Relaxed structures from a DFT study of Al(OEt)3 adsorbed on hydroxylated α-Al2O3(0001), with 15.3 bridging OH per nm²

They can include metastable forms and reference structures, such as a clean host or a free molecule. Learned potentials proposed many of the starting structures, and made any amorphous part.

The free adsorbate (AlC6H15O3), relaxed in r2SCAN+rVV10:
25
AlC6H15O3
Al -0.066 0.5 0.465
C -2.964 -0.257 -1.177
C -2.876 0.267 0.242
O -1.622 -0.025 0.829
H -2.216 0.228 -1.809
H -2.794 -1.335 -1.196
H -3.95 -0.057 -1.603
H -3.647 -0.197 0.865
H -3.055 1.349 0.252
C 0.985 -2.48 1.759
C 1.344 -1.115 2.311
O 1.249 -0.109 1.321
H -0.053 -2.492 1.418
H 1.099 -3.249 2.526
H 1.634 -2.733 0.919
H 2.374 -1.116 2.682
H 0.692 -0.872 3.159
C 2.181 1.208 -2.001
C 1.348 2.237 -1.264
O 0.172 1.668 -0.723
H 3.066 1.671 -2.443
H 1.598 0.749 -2.801
H 2.514 0.425 -1.315
H 1.944 2.699 -0.467
H 1.043 3.036 -1.947

A slab (Al50C6H36O87), relaxed in r2SCAN+rVV10 with the first 35 atoms held:
179
Lattice="12.5758 0 0 -6.2879 10.891 0 0 0 31" pbc="T T F"
Al 0.001 0 5
Al 8.085 1.556 5
Al 3.594 3.112 5
Al -0.897 4.668 5
Al 7.187 6.224 5
Al 2.696 7.78 5
Al -1.796 9.335 5
O 11.002 0.59 5.137
O 1.299 1.069 5.137
O 3.871 1.453 5.137
O 6.511 2.146 5.137
O 9.383 2.625 5.137
O -0.621 3.009 5.137
O 2.019 3.702 5.137
O 4.892 4.181 5.137
O 7.464 4.565 5.137
O -2.472 5.258 5.137
O 0.401 5.737 5.137
O 2.972 6.121 5.137
O 5.612 6.814 5.137
O -4.091 7.293 5.137
O -1.519 7.677 5.137
O 1.121 8.369 5.137
O 3.994 8.848 5.137
O 6.565 9.233 5.137
O -3.37 9.925 5.137
O -0.498 10.404 5.137
O 2.074 10.789 5.137
Al 5.391 1.038 6.002
Al 0.899 2.594 6.002
Al 8.984 4.149 6.002
Al 4.492 5.705 6.002
Al 0.001 7.261 6.002
Al -4.49 8.817 6.002
Al 3.594 10.373 6.002
Al 2.695 0.518 6.282
Al 10.78 2.074 6.282
Al 6.292 3.631 6.279
Al 1.796 5.188 6.279
Al -2.695 6.743 6.279
Al 5.39 8.299 6.284
Al 0.9 9.854 6.281
O 4.276 0.067 7.28
O 6.79 0.558 7.278
O 9.6 0.931 7.279
O -0.214 1.621 7.283
O 2.297 2.12 7.282
O 5.11 2.49 7.278
O 7.869 3.175 7.28
O 10.381 3.669 7.276
O 0.617 4.044 7.282
O 3.378 4.731 7.278
O 5.889 5.224 7.278
O 8.698 5.6 7.277
O -1.119 6.291 7.274
O 1.399 6.782 7.277
O 4.205 7.154 7.282
O 6.971 7.846 7.278
O -3.093 8.34 7.277
O -0.285 8.713 7.278
O 2.481 9.399 7.281
O 4.993 9.892 7.283
O -4.775 10.27 7.281
Al 3.6 3.112 8.134
Al -0.904 4.668 8.145
Al 7.188 6.223 8.149
Al 8.09 1.552 8.154
Al 2.693 7.779 8.16
Al -1.799 9.336 8.152
Al -6.285 10.89 8.159
Al 5.395 1.034 8.611
Al 0.897 2.594 8.616
Al 8.977 4.146 8.613
Al 4.495 5.71 8.607
Al -0.007 7.274 8.602
Al -4.495 8.819 8.615
Al 3.596 10.366 8.618
O 3.861 1.67 9.446
O 0.19 5.633 9.436
O 8.365 0.117 9.466
O 11.19 0.477 9.472
O 1.117 0.969 9.474
O 6.699 2.032 9.466
O 9.201 2.518 9.467
O -0.621 3.232 9.463
O 2.213 3.61 9.489
O 4.7 4.076 9.478
O 7.461 4.785 9.463
O -2.293 5.14 9.467
O 2.966 6.317 9.468
O 5.805 6.707 9.454
O 8.304 7.186 9.462
O -1.522 7.9 9.462
O 1.31 8.254 9.462
O 3.807 8.73 9.474
O 6.568 9.458 9.473
O -3.188 9.813 9.471
O -0.682 10.297 9.466
Al 1.738 5.207 10.335
Al 2.695 0.512 10.406
Al 10.783 2.07 10.392
Al 6.306 3.622 10.408
Al -2.694 6.737 10.387
Al 5.395 8.296 10.41
Al 0.906 9.846 10.388
Al 12.558 0.019 10.737
Al 8.067 1.573 10.727
Al 3.596 3.086 10.681
Al -0.922 4.679 10.72
Al 7.173 6.246 10.712
Al 2.689 7.791 10.747
Al -1.817 9.353 10.722
O 5.124 2.648 11.542
H 4.085 5.259 11.505
O 1.548 6.645 11.545
O 4.232 7.334 11.55
O 6.939 0.44 11.61
H 4.828 0.597 11.647
O 9.607 1.101 11.573
O -0.416 1.548 11.633
O 2.46 2.026 11.603
O 7.667 3.096 11.63
O -2.034 3.554 11.62
O 0.641 4.24 11.56
O 6.01 5.127 11.559
O 8.705 5.76 11.563
O -1.316 6.21 11.616
H -0.575 6.84 11.611
O 6.776 7.76 11.628
O -2.945 8.22 11.607
O -0.277 8.871 11.57
O 2.264 9.313 11.635
O 5.135 9.785 11.602
O -4.763 10.45 11.587
O -2.214 10.875 11.624
H 0.335 2.165 11.651
H 8.412 3.719 11.663
O 3.318 4.669 11.722
H 7.527 8.376 11.66
H 3.028 9.913 11.67
H 7.33 0.158 12.44
H -1.629 3.268 12.442
H -2.564 7.94 12.442
H 9.769 1.365 12.478
H 2.829 1.847 12.475
H 5.2 2.726 12.497
H 0.741 4.54 12.479
H 6.229 4.933 12.473
H 8.86 5.994 12.478
H 1.584 6.408 12.48
H 4.434 7.153 12.478
H -0.116 9.138 12.475
H 5.434 9.475 12.459
H -4.603 10.732 12.488
Al 3.263 4.678 13.546
O 1.625 5.142 13.938
O 4.373 5.931 14
H 6.915 6.618 14.024
O 3.733 3.09 14.057
H -0.325 6.939 14.082
H 1.218 7.8 14.242
H 3.157 0.504 14.261
H 1.63 1.415 14.379
H 6.882 4.881 14.423
C 6.657 5.887 14.795
C 0.519 7.13 14.75
C 2.557 1.158 14.901
C 1.202 5.822 15.106
C 5.185 6.014 15.148
C 3.339 2.418 15.233
H 5.01 6.982 15.636
H 0.152 7.631 15.649
H 0.511 5.176 15.662
H 7.285 6.06 15.673
H 2.296 0.608 15.808
H 4.234 2.155 15.812
H 2.06 6.023 15.764
H 2.724 3.068 15.873
H 4.916 5.236 15.879

A slab (Al50C6H36O87), relaxed in r2SCAN+rVV10 with the first 35 atoms held:
179
Lattice="12.5758 0 0 -6.2879 10.891 0 0 0 31" pbc="T T F"
Al 0.001 0 5
Al 8.085 1.556 5
Al 3.594 3.112 5
Al -0.897 4.668 5
Al 7.187 6.224 5
Al 2.696 7.78 5
Al -1.796 9.335 5
O 11.002 0.59 5.137
O 1.299 1.069 5.137
O 3.871 1.453 5.137
O 6.511 2.146 5.137
O 9.383 2.625 5.137
O -0.621 3.009 5.137
O 2.019 3.702 5.137
O 4.892 4.181 5.137
O 7.464 4.565 5.137
O -2.472 5.258 5.137
O 0.401 5.737 5.137
O 2.972 6.121 5.137
O 5.612 6.814 5.137
O -4.091 7.293 5.137
O -1.519 7.677 5.137
O 1.121 8.369 5.137
O 3.994 8.848 5.137
O 6.565 9.233 5.137
O -3.37 9.925 5.137
O -0.498 10.404 5.137
O 2.074 10.789 5.137
Al 5.391 1.038 6.002
Al 0.899 2.594 6.002
Al 8.984 4.149 6.002
Al 4.492 5.705 6.002
Al 0.001 7.261 6.002
Al -4.49 8.817 6.002
Al 3.594 10.373 6.002
Al 2.694 0.521 6.279
Al 10.779 2.075 6.28
Al 6.289 3.632 6.284
Al 1.799 5.187 6.281
Al -2.695 6.741 6.282
Al 5.39 8.297 6.283
Al 0.902 9.854 6.28
O 4.276 0.064 7.279
O 6.788 0.557 7.278
O 9.596 0.932 7.278
O -0.22 1.623 7.274
O 2.297 2.116 7.277
O 5.103 2.485 7.283
O 7.869 3.178 7.28
O 10.382 3.672 7.278
O 0.613 4.046 7.278
O 3.378 4.732 7.28
O 5.892 5.225 7.281
O 8.7 5.603 7.281
O -1.113 6.29 7.279
O 1.4 6.782 7.279
O 4.21 7.155 7.279
O 6.974 7.844 7.283
O -3.092 8.343 7.281
O -0.28 8.713 7.279
O 2.479 9.399 7.281
O 4.991 9.893 7.275
O -4.771 10.268 7.283
Al 12.569 0 8.146
Al -1.789 9.336 8.133
Al 8.086 1.555 8.153
Al 3.591 3.113 8.159
Al -0.9 4.668 8.152
Al 7.189 6.222 8.159
Al 2.701 7.776 8.153
Al 5.392 1.043 8.607
Al 0.891 2.605 8.603
Al 8.98 4.15 8.615
Al 4.494 5.699 8.617
Al 0.007 7.257 8.611
Al -4.493 8.818 8.616
Al 3.587 10.37 8.614
O 1.09 0.967 9.439
O -1.529 7.892 9.445
O 8.359 0.117 9.469
O 11.181 0.474 9.467
O 3.857 1.647 9.469
O 6.703 2.034 9.458
O 9.201 2.518 9.463
O -0.623 3.233 9.463
O 2.207 3.586 9.465
O 4.705 4.063 9.468
O 7.467 4.792 9.47
O -2.288 5.146 9.47
O 0.218 5.629 9.466
O 2.976 6.34 9.466
O 5.801 6.701 9.469
O 8.306 7.196 9.478
O 1.31 8.254 9.468
O 3.811 8.74 9.465
O 6.563 9.456 9.458
O -3.17 9.827 9.49
O -0.687 10.304 9.477
Al 2.637 0.532 10.339
Al 10.779 2.07 10.387
Al 6.295 3.629 10.409
Al 1.806 5.178 10.389
Al -2.693 6.736 10.403
Al 5.394 8.295 10.39
Al 0.916 9.844 10.412
Al 12.554 0.013 10.723
Al 8.068 1.578 10.721
Al 3.589 3.123 10.744
Al -0.917 4.686 10.721
Al 7.167 6.243 10.737
Al 2.679 7.795 10.725
Al -1.786 9.307 10.679
H 4.967 0.613 11.478
O 5.135 2.666 11.528
O -0.26 8.866 11.537
O -4.744 10.453 11.535
O 6.921 0.453 11.594
O 9.604 1.096 11.569
O -0.421 1.542 11.621
O 2.455 1.975 11.562
H 0.315 2.176 11.622
O 7.675 3.096 11.626
O -2.044 3.555 11.607
O 0.622 4.206 11.576
O 3.169 4.645 11.634
O 6.031 5.12 11.598
O 8.713 5.785 11.581
O -1.313 6.21 11.623
O 1.556 6.66 11.613
H -0.563 6.828 11.649
O 4.221 7.324 11.571
O 6.77 7.774 11.63
O -2.91 8.254 11.637
H 7.518 8.395 11.643
O 2.287 9.319 11.628
O 5.147 9.779 11.611
O 4.221 0.007 11.713
H 8.429 3.708 11.657
H 3.933 5.246 11.659
H 3.038 9.936 11.654
H -1.661 3.275 12.441
H 1.958 6.378 12.439
H 5.531 9.507 12.448
H 7.208 0.215 12.479
H 9.757 1.351 12.478
H 2.422 1.806 12.507
H 5.306 2.458 12.46
H 0.768 4.51 12.473
H 6.316 4.805 12.458
H 8.873 6.045 12.488
H 4.388 7.584 12.477
H -2.5 8.002 12.472
H -0.265 9.033 12.49
H -4.571 10.673 12.469
Al 4.208 0.043 13.537
O 2.527 0.206 13.963
O 5.098 1.47 13.978
H 4.652 4.12 14.043
O -1.316 9.458 14.043
H 6.952 9.144 14.103
H 1.361 9.282 14.133
H 6.204 10.754 14.249
H 6.332 3.749 14.495
C 5.291 3.709 14.829
C -5.757 10.008 14.761
H 0.895 10.861 14.798
C 0.898 9.784 14.988
C 4.907 2.271 15.124
C -4.411 10.607 15.121
C -0.522 9.288 15.202
H 3.859 2.231 15.457
H -0.511 8.221 15.454
H -3.789 9.848 15.616
H 5.19 4.331 15.721
H 6.288 9.679 15.657
H 1.739 0.54 15.834
H 1.514 9.596 15.871
H 5.522 1.887 15.951
H -0.97 9.811 16.061

A slab (Al50C6H36O87), relaxed in r2SCAN+rVV10 with the first 35 atoms held:
179
Lattice="12.5758 0 0 -6.2879 10.891 0 0 0 31" pbc="T T F"
Al 0.001 0 5
Al 8.085 1.556 5
Al 3.594 3.112 5
Al -0.897 4.668 5
Al 7.187 6.224 5
Al 2.696 7.78 5
Al -1.796 9.335 5
O 11.002 0.59 5.137
O 1.299 1.069 5.137
O 3.871 1.453 5.137
O 6.511 2.146 5.137
O 9.383 2.625 5.137
O -0.621 3.009 5.137
O 2.019 3.702 5.137
O 4.892 4.181 5.137
O 7.464 4.565 5.137
O -2.472 5.258 5.137
O 0.401 5.737 5.137
O 2.972 6.121 5.137
O 5.612 6.814 5.137
O -4.091 7.293 5.137
O -1.519 7.677 5.137
O 1.121 8.369 5.137
O 3.994 8.848 5.137
O 6.565 9.233 5.137
O -3.37 9.925 5.137
O -0.498 10.404 5.137
O 2.074 10.789 5.137
Al 5.391 1.038 6.002
Al 0.899 2.594 6.002
Al 8.984 4.149 6.002
Al 4.492 5.705 6.002
Al 0.001 7.261 6.002
Al -4.49 8.817 6.002
Al 3.594 10.373 6.002
Al 2.695 0.518 6.282
Al 10.78 2.073 6.282
Al 6.292 3.631 6.279
Al 1.796 5.188 6.279
Al -2.695 6.743 6.28
Al 5.391 8.299 6.284
Al 0.9 9.854 6.281
O 4.276 0.067 7.28
O 6.79 0.558 7.278
O 9.6 0.931 7.279
O -0.213 1.621 7.283
O 2.297 2.12 7.282
O 5.11 2.491 7.278
O 7.87 3.175 7.28
O 10.381 3.669 7.276
O 0.618 4.044 7.283
O 3.377 4.731 7.278
O 5.89 5.225 7.278
O 8.698 5.599 7.277
O -1.119 6.291 7.274
O 1.399 6.783 7.277
O 4.205 7.153 7.283
O 6.97 7.846 7.28
O -3.093 8.341 7.277
O -0.285 8.713 7.278
O 2.481 9.399 7.281
O 4.993 9.892 7.282
O -4.774 10.27 7.281
Al 3.6 3.112 8.134
Al -0.904 4.668 8.146
Al 8.091 1.551 8.153
Al 7.189 6.223 8.15
Al 2.693 7.78 8.159
Al -1.799 9.336 8.152
Al -6.286 10.89 8.159
Al 5.394 1.034 8.611
Al 0.897 2.595 8.617
Al 8.979 4.145 8.613
Al 4.494 5.711 8.606
Al -0.007 7.274 8.602
Al -4.494 8.819 8.615
Al 3.596 10.366 8.618
O 3.86 1.672 9.445
O 0.19 5.634 9.435
O 8.365 0.116 9.465
O 11.19 0.476 9.47
O 1.118 0.972 9.476
O 6.701 2.031 9.464
O 9.201 2.517 9.467
O -0.623 3.231 9.461
O 2.217 3.609 9.49
O 4.702 4.083 9.477
O 7.463 4.784 9.465
O -2.293 5.14 9.467
O 2.964 6.317 9.469
O 5.803 6.699 9.463
O 8.304 7.184 9.46
O -1.522 7.902 9.461
O 1.31 8.254 9.461
O 3.808 8.729 9.473
O 6.568 9.459 9.471
O -3.187 9.815 9.472
O -0.681 10.297 9.466
Al 1.736 5.205 10.338
Al 2.696 0.516 10.406
Al 10.784 2.07 10.391
Al 6.305 3.62 10.403
Al -2.692 6.739 10.384
Al 5.395 8.294 10.41
Al 0.907 9.845 10.39
Al 12.557 0.018 10.737
Al 8.067 1.57 10.727
Al 3.602 3.092 10.681
Al -0.921 4.679 10.722
Al 7.174 6.242 10.716
Al 2.687 7.79 10.745
Al -1.815 9.356 10.723
O 5.132 2.644 11.529
O 0.641 4.235 11.55
H 4.058 5.296 11.498
O 1.546 6.645 11.548
O 4.231 7.321 11.548
O 6.939 0.438 11.607
H 4.827 0.607 11.644
O 9.609 1.099 11.571
O -0.418 1.547 11.631
O 2.472 2.032 11.621
O 7.675 3.096 11.63
O -2.036 3.554 11.619
O 6.037 5.116 11.601
O 8.71 5.764 11.568
O -1.316 6.212 11.615
H -0.573 6.839 11.61
O 6.783 7.765 11.614
O -2.943 8.223 11.606
H 7.535 8.381 11.642
O -0.277 8.871 11.57
O 2.266 9.31 11.634
O 5.133 9.782 11.602
O -4.762 10.451 11.584
O -2.212 10.88 11.624
H 0.331 2.166 11.656
H 8.431 3.707 11.654
O 3.319 4.676 11.724
H 3.028 9.914 11.669
H 7.316 0.164 12.447
H -1.634 3.268 12.443
H -2.56 7.945 12.442
H 9.774 1.355 12.478
H 2.86 1.831 12.481
H 5.14 2.802 12.482
H 0.772 4.504 12.477
H 6.379 4.826 12.451
H 8.869 6.021 12.476
H 1.58 6.406 12.482
H 4.393 7.196 12.494
H -0.111 9.13 12.477
H 5.42 9.486 12.467
H -4.604 10.722 12.488
Al 3.309 4.72 13.557
O 1.638 5.072 13.912
H 6.382 7.696 13.918
O 3.969 3.177 13.984
O 4.256 6.073 14.091
H -0.387 6.773 14.087
H 5.018 0.764 14.227
H 6.302 1.963 14.435
H 1.111 7.681 14.376
H 6.125 5.316 14.589
C 0.419 6.952 14.805
C 5.423 1.516 14.909
C 5.393 6.073 14.921
C 6.045 7.441 14.925
C 1.144 5.653 15.106
C 4.379 2.58 15.193
H 5.328 8.192 15.265
H 0.461 4.944 15.589
H 6.906 7.458 15.598
H 3.513 2.128 15.695
H -0.009 7.377 15.716
H 5.739 1.022 15.83
H 1.968 5.846 15.807
H 4.792 3.332 15.88
H 5.112 5.795 15.948

A slab (Al50C6H36O87), relaxed in r2SCAN+rVV10 with the first 35 atoms held:
179
Lattice="12.5758 0 0 -6.2879 10.891 0 0 0 31" pbc="T T F"
Al 0.001 0 5
Al 8.085 1.556 5
Al 3.594 3.112 5
Al -0.897 4.668 5
Al 7.187 6.224 5
Al 2.696 7.78 5
Al -1.796 9.335 5
O 11.002 0.59 5.137
O 1.299 1.069 5.137
O 3.871 1.453 5.137
O 6.511 2.146 5.137
O 9.383 2.625 5.137
O -0.621 3.009 5.137
O 2.019 3.702 5.137
O 4.892 4.181 5.137
O 7.464 4.565 5.137
O -2.472 5.258 5.137
O 0.401 5.737 5.137
O 2.972 6.121 5.137
O 5.612 6.814 5.137
O -4.091 7.293 5.137
O -1.519 7.677 5.137
O 1.121 8.369 5.137
O 3.994 8.848 5.137
O 6.565 9.233 5.137
O -3.37 9.925 5.137
O -0.498 10.404 5.137
O 2.074 10.789 5.137
Al 5.391 1.038 6.002
Al 0.899 2.594 6.002
Al 8.984 4.149 6.002
Al 4.492 5.705 6.002
Al 0.001 7.261 6.002
Al -4.49 8.817 6.002
Al 3.594 10.373 6.002
Al 2.694 0.52 6.279
Al 10.779 2.075 6.28
Al 6.289 3.632 6.284
Al 1.798 5.187 6.281
Al -2.695 6.741 6.282
Al 5.391 8.297 6.283
Al 0.902 9.854 6.279
O 4.277 0.064 7.278
O 6.788 0.557 7.28
O 9.597 0.932 7.277
O -0.221 1.623 7.274
O 2.297 2.115 7.276
O 5.104 2.486 7.283
O 7.868 3.177 7.281
O 10.381 3.672 7.278
O 0.613 4.046 7.278
O 3.379 4.732 7.281
O 5.892 5.225 7.283
O 8.699 5.602 7.281
O -1.114 6.29 7.279
O 1.4 6.782 7.278
O 4.21 7.154 7.279
O 6.972 7.844 7.283
O -3.093 8.343 7.282
O -0.28 8.714 7.279
O 2.48 9.398 7.28
O 4.992 9.893 7.276
O -4.772 10.268 7.282
Al 12.57 0 8.146
Al -1.791 9.335 8.134
Al 8.087 1.555 8.151
Al 3.591 3.111 8.157
Al -0.902 4.669 8.152
Al 7.189 6.222 8.16
Al 2.701 7.775 8.153
Al 5.392 1.042 8.607
Al 0.89 2.606 8.602
Al 8.979 4.151 8.616
Al 4.494 5.698 8.618
Al 0.004 7.258 8.611
Al -4.493 8.817 8.617
Al 3.589 10.369 8.613
O 1.088 0.966 9.436
O -1.529 7.896 9.444
O 8.361 0.117 9.464
O 11.181 0.472 9.468
O 3.862 1.65 9.466
O 6.7 2.032 9.465
O 9.201 2.518 9.463
O -0.625 3.234 9.461
O 2.207 3.588 9.459
O 4.706 4.062 9.473
O 7.465 4.789 9.474
O -2.29 5.147 9.472
O 0.216 5.63 9.465
O 2.975 6.34 9.466
O 5.8 6.699 9.472
O 8.303 7.192 9.474
O 1.31 8.255 9.466
O 3.811 8.74 9.468
O 6.565 9.455 9.464
O -3.175 9.836 9.486
O -0.688 10.304 9.48
Al 2.635 0.538 10.337
Al 10.782 2.071 10.385
Al 6.292 3.626 10.412
Al 1.803 5.179 10.388
Al -2.695 6.739 10.409
Al 5.394 8.293 10.392
Al 0.916 9.845 10.402
Al 12.552 0.011 10.723
Al 8.072 1.576 10.717
Al 3.58 3.124 10.74
Al -0.919 4.688 10.723
Al 7.167 6.24 10.738
Al 2.678 7.794 10.726
Al -1.793 9.316 10.682
H 4.948 0.631 11.5
O 2.442 1.98 11.543
O 5.123 2.649 11.546
O -0.263 8.87 11.537
O 6.938 0.446 11.597
O 9.608 1.095 11.568
O -0.418 1.544 11.616
H 0.327 2.17 11.609
O 7.673 3.093 11.629
O -2.045 3.554 11.607
O 0.621 4.205 11.568
O 3.163 4.643 11.633
O 6.032 5.112 11.605
O 8.71 5.783 11.589
O -1.316 6.209 11.624
O 1.55 6.662 11.61
H -0.565 6.826 11.649
O 4.219 7.322 11.572
O 6.769 7.769 11.633
O -2.932 8.253 11.597
O 2.283 9.319 11.63
O 5.15 9.777 11.62
O -4.75 10.463 11.56
O 4.212 0.008 11.721
H 8.423 3.711 11.662
H 3.926 5.245 11.668
H 7.522 8.385 11.653
H 3.039 9.93 11.656
H 7.288 0.151 12.441
H -1.661 3.275 12.442
H 1.938 6.38 12.441
H 5.554 9.492 12.444
H 9.77 1.346 12.477
H 2.486 1.737 12.478
H 5.266 2.534 12.494
H 0.789 4.459 12.475
H 6.338 4.81 12.462
H 8.871 6.068 12.489
H 4.383 7.58 12.479
H -2.577 8.102 12.482
H -0.221 8.959 12.494
H -4.633 10.758 12.479
Al 4.19 0.038 13.556
O 2.543 0.494 13.922
H 7.144 1.935 13.866
O -1.645 9.311 13.988
O 5.199 1.331 14.087
H 0.585 2.289 14.054
H 2.128 3.138 14.286
H -2.138 6.718 14.254
H -3.663 7.602 14.513
H 0.929 10.363 14.457
C 6.48 1.517 14.636
C 1.409 2.458 14.752
C -2.687 7.363 14.947
C 2.079 1.14 15.095
C 7.087 0.251 15.215
C -1.9 8.638 15.201
H 6.408 2.272 15.431
H 1.368 0.478 15.605
H 8.066 0.466 15.65
H 1.015 2.936 15.652
H -0.946 8.393 15.686
H 2.915 1.32 15.785
H -2.852 6.811 15.875
H -2.458 9.28 15.901
H 0.159 10.729 15.998

The free adsorbate (AlC6H15O3), relaxed in r2SCAN+rVV10:
25
AlC6H15O3
Al -0.017 0.025 0.719
C -2.608 1.974 -0.855
C -2.349 1.618 0.594
O -1.658 0.388 0.701
H -1.665 2.115 -1.389
H -3.168 1.179 -1.348
H -3.181 2.9 -0.929
H -3.298 1.514 1.131
H -1.783 2.422 1.081
C -0.383 -3.33 -0.617
C -0.234 -2.794 0.791
O 0.488 -1.577 0.798
H -0.962 -2.637 -1.232
H -0.899 -4.292 -0.611
H 0.597 -3.466 -1.078
H 0.316 -3.511 1.41
H -1.223 -2.658 1.246
C 3.045 1.283 -0.766
C 2.533 1.242 0.659
O 1.119 1.264 0.692
H 4.136 1.313 -0.784
H 2.665 2.166 -1.281
H 2.72 0.396 -1.315
H 2.918 0.35 1.169
H 2.893 2.116 1.213
